Relaxed structures: P-6m2 MoP(10-11) on Imm2 Cu2SnTe3(010)

4 cells of MoP(10-11) on 2 of Cu2SnTe3(010), with [11-2-3] along [100]; the film is strained by +0.1% and −4.0% in the plane and +1.3% along its normal. The learned potential PET-MAD placed the film on the substrate, for up to three pairs of terminations. DFT then relaxed up to 6 Å on each side of the interface, with the rest of the substrate held and the rest of the film rigid, and the same atoms of each slab alone.

The interface (8 Cu, 24 Mo, 24 P, 4 Sn and 12 Te atoms), relaxed in r2SCAN+rVV10:
72
Lattice="4.3494 0 0 0 12.0772 0 0 0 38.4" pbc="T T F"
Te 2.164 4.525 7.326
Te 2.164 10.563 7.326
Cu 4.34 5.583 8.034
Cu 4.34 11.622 8.034
Sn 2.167 3.203 9.729
Sn 2.167 9.242 9.729
Te 4.342 1.366 9.774
Te 4.342 7.404 9.774
Cu 0 0.004 11.961
Cu 0 6.043 11.961
Te 2.175 4.703 12.081
Te 2.175 10.741 12.081
Te 4.311 1.618 13.936
Te 0.085 7.679 13.891
Cu 2.124 2.955 13.961
Cu 2.265 9.012 13.96
Te 3 10.404 16.046
Te 1.491 4.384 16.059
Sn 3.685 6.323 16.285
Sn 0.828 0.263 16.35
Te 3.196 1.914 17.98
Te 1.216 7.863 17.998
Cu 0.747 3.94 18.526
Cu 2.938 10.073 18.592
Mo 4.024 0.27 20.133
Mo 2.909 3.361 20.22
P 4.012 5.435 20.155
Mo 1.842 6.296 20.181
Mo 0.723 9.372 20.214
P 1.842 11.458 20.191
P 0.752 2.42 20.43
P 2.921 8.445 20.397
Mo 1.896 1.141 22.206
Mo 0.781 4.205 22.221
Mo 4.067 7.186 22.218
Mo 2.96 10.243 22.209
P 4.071 0.277 22.551
P 2.95 3.295 22.608
P 1.889 6.316 22.573
P 0.78 9.332 22.596
Mo 4.06 2.003 24.331
Mo 2.964 5.04 24.346
Mo 1.887 8.05 24.331
Mo 0.791 11.077 24.336
P 1.892 1.124 24.671
P 0.792 4.147 24.677
P 4.067 7.166 24.673
P 2.971 10.19 24.674
Mo 1.875 2.855 26.444
Mo 0.788 5.874 26.444
Mo 4.05 8.894 26.444
Mo 2.963 11.913 26.444
P 4.051 1.977 26.807
P 2.964 4.996 26.807
P 1.876 8.015 26.807
P 0.789 11.035 26.807
Mo 0.79 0.686 28.552
Mo 4.052 3.705 28.552
Mo 2.965 6.725 28.552
Mo 1.877 9.744 28.552
P 1.887 2.833 28.928
P 0.8 5.852 28.928
P 4.062 8.871 28.928
P 2.975 11.891 28.928
Mo 3.028 1.565 30.57
Mo 1.94 4.585 30.57
Mo 0.853 7.604 30.57
Mo 4.115 10.623 30.57
P 0.85 0.657 31.105
P 4.112 3.676 31.105
P 3.025 6.696 31.105
P 1.938 9.715 31.105

The strained slab of P-6m2 MoP(10-11) alone (24 Mo and 24 P atoms), relaxed in r2SCAN+rVV10:
48
Lattice="4.3494 0 0 0 12.0772 0 0 0 24" pbc="T T F"
Mo 4.048 0.293 6.577
P 0.769 2.405 6.595
Mo 2.961 3.312 6.577
P 4.03 5.425 6.595
Mo 1.873 6.332 6.577
P 2.943 8.445 6.594
Mo 0.785 9.351 6.577
P 1.856 11.464 6.594
Mo 1.92 1.167 8.572
Mo 0.833 4.186 8.571
Mo 4.094 7.205 8.571
Mo 3.007 10.225 8.572
P 4.09 0.272 8.905
P 3.002 3.291 8.905
P 1.914 6.311 8.905
P 0.827 9.33 8.905
Mo 4.1 2.019 10.679
Mo 3.012 5.038 10.679
Mo 1.925 8.058 10.679
Mo 0.838 11.077 10.679
P 1.931 1.13 11.015
P 0.843 4.15 11.015
P 4.105 7.169 11.015
P 3.018 10.188 11.015
Mo 1.928 2.866 12.786
Mo 0.84 5.885 12.786
Mo 4.102 8.905 12.786
Mo 3.015 11.924 12.786
P 4.103 1.988 13.149
P 3.016 5.007 13.149
P 1.929 8.026 13.149
P 0.841 11.046 13.149
Mo 0.842 0.697 14.895
Mo 4.104 3.716 14.895
Mo 3.017 6.736 14.895
Mo 1.93 9.755 14.895
P 1.94 2.844 15.271
P 0.853 5.863 15.271
P 4.115 8.882 15.271
P 3.027 11.902 15.271
Mo 3.08 1.576 16.913
Mo 1.993 4.595 16.913
Mo 0.905 7.615 16.913
Mo 4.168 10.634 16.913
P 0.903 0.668 17.448
P 4.165 3.687 17.448
P 3.077 6.707 17.448
P 1.99 9.726 17.448
